Relaxed structures: SrRhSn

Films of SrRhSn with (100) faces were cut to different thicknesses. Each has the bulk's composition, and bare surfaces. Indices refer to the conventional cell of the ordered crystal (P4/nmm). The in-plane lattice was held at the bulk's, and all atoms relaxed.

The (100) surface of SrRhSn (P4/nmm), 6.7 Å film, relaxed in r2SCAN:
9
Lattice="4.5422 0 0 0 7.5153 0 0 0 17.4795" pbc="T T F"
Sr 2.271 2.052 6.214
Sn 2.271 6.229 6.421
Rh 0 7.474 6.855
Rh 2.271 0.169 8.74
Sn 0 1.706 8.74
Sr 0 5.125 8.74
Rh 0 7.474 10.625
Sn 2.271 6.229 11.059
Sr 2.271 2.052 11.266

The (100) surface of SrRhSn (P4/nmm), 6.7 Å film, relaxed in PBEsol:
9
Lattice="4.4795 0 0 0 7.4818 0 0 0 17.4795" pbc="T T F"
Sr 2.24 2.023 6.239
Sn 2.24 6.186 6.445
Rh 0 7.447 6.899
Rh 2.24 0.181 8.74
Sn 0 1.753 8.74
Sr 0 5.092 8.74
Rh 0 7.447 10.58
Sn 2.24 6.186 11.035
Sr 2.24 2.023 11.241

The (100) surface of SrRhSn (P4/nmm), 9.0 Å film, relaxed in r2SCAN:
12
Lattice="4.5422 0 0 0 7.5153 0 0 0 19.7192" pbc="T T F"
Sr 2.271 1.965 6.161
Sn 2.271 6.188 6.267
Rh 0 7.431 6.718
Sr 0 5.12 8.562
Rh 2.271 0.044 8.731
Sn 0 1.439 8.8
Sn 2.271 6.076 10.919
Rh 0 7.472 10.988
Sr 2.271 2.395 11.157
Rh 2.271 0.084 13.001
Sn 0 1.327 13.453
Sr 0 5.55 13.558

The (100) surface of SrRhSn (P4/nmm), 9.0 Å film, relaxed in PBEsol:
12
Lattice="4.4795 0 0 0 7.4818 0 0 0 19.7192" pbc="T T F"
Sr 2.24 1.962 6.223
Sn 2.24 6.167 6.306
Rh 0 7.424 6.775
Sr 0 5.081 8.562
Rh 2.24 0.053 8.75
Sn 0 1.482 8.835
Sn 2.24 6 10.884
Rh 0 7.429 10.969
Sr 2.24 2.401 11.157
Rh 2.24 0.058 12.944
Sn 0 1.315 13.413
Sr 0 5.52 13.496

The (100) surface of SrRhSn (P4/nmm), 11.2 Å film, relaxed in r2SCAN:
15
Lattice="4.5422 0 0 0 7.5153 0 0 0 21.959" pbc="T T F"
Sr 2.271 1.998 6.123
Sn 2.271 6.225 6.25
Rh 0 7.454 6.695
Sr 0 5.187 8.562
Rh 2.271 0.084 8.732
Sn 0 1.488 8.745
Rh 0 0.046 10.979
Sr 2.271 2.434 10.979
Sn 2.271 6.186 10.979
Rh 2.271 0.084 13.227
Sn 0 1.488 13.214
Sr 0 5.187 13.397
Rh 0 7.454 15.264
Sn 2.271 6.225 15.709
Sr 2.271 1.998 15.836

The (100) surface of SrRhSn (P4/nmm), 11.2 Å film, relaxed in PBEsol:
15
Lattice="4.4795 0 0 0 7.4818 0 0 0 21.959" pbc="T T F"
Sr 2.24 1.974 6.189
Sn 2.24 6.176 6.304
Rh 0 7.428 6.755
Sr 0 5.152 8.595
Rh 2.24 0.086 8.758
Sn 0 1.519 8.78
Rh 0 0.049 10.979
Sr 2.24 2.447 10.979
Sn 2.24 6.135 10.979
Rh 2.24 0.086 13.201
Sn 0 1.519 13.179
Sr 0 5.152 13.364
Rh 0 7.428 15.204
Sn 2.24 6.176 15.655
Sr 2.24 1.974 15.77

The (100) surface of SrRhSn (P4/nmm), 13.4 Å film, relaxed in r2SCAN:
18
Lattice="4.5422 0 0 0 7.5153 0 0 0 24.1987" pbc="T T F"
Sr 2.271 1.975 6.103
Sn 2.271 6.207 6.231
Rh 0 7.431 6.678
Sr 0 5.138 8.524
Rh 2.271 0.054 8.715
Sn 0 1.456 8.731
Sn 2.271 6.13 10.929
Rh 0 0.007 10.975
Sr 2.271 2.361 10.973
Sr 0 5.155 13.225
Rh 2.271 7.509 13.223
Sn 0 1.386 13.269
Sn 2.271 6.059 15.468
Rh 0 7.462 15.484
Sr 2.271 2.377 15.674
Rh 2.271 0.084 17.521
Sn 0 1.308 17.968
Sr 0 5.54 18.096

The (100) surface of SrRhSn (P4/nmm), 13.4 Å film, relaxed in PBEsol:
18
Lattice="4.4795 0 0 0 7.4818 0 0 0 24.1987" pbc="T T F"
Sr 2.24 1.968 6.181
Sn 2.24 6.17 6.3
Rh 0 7.42 6.749
Sr 0 5.11 8.569
Rh 2.24 0.066 8.754
Sn 0 1.5 8.78
Sn 2.24 6.087 10.939
Rh 0 0.015 10.984
Sr 2.24 2.368 11.004
Sr 0 5.114 13.195
Rh 2.24 7.467 13.215
Sn 0 1.395 13.26
Sn 2.24 5.982 15.419
Rh 0 7.416 15.445
Sr 2.24 2.372 15.63
Rh 2.24 0.062 17.45
Sn 0 1.312 17.899
Sr 0 5.514 18.018
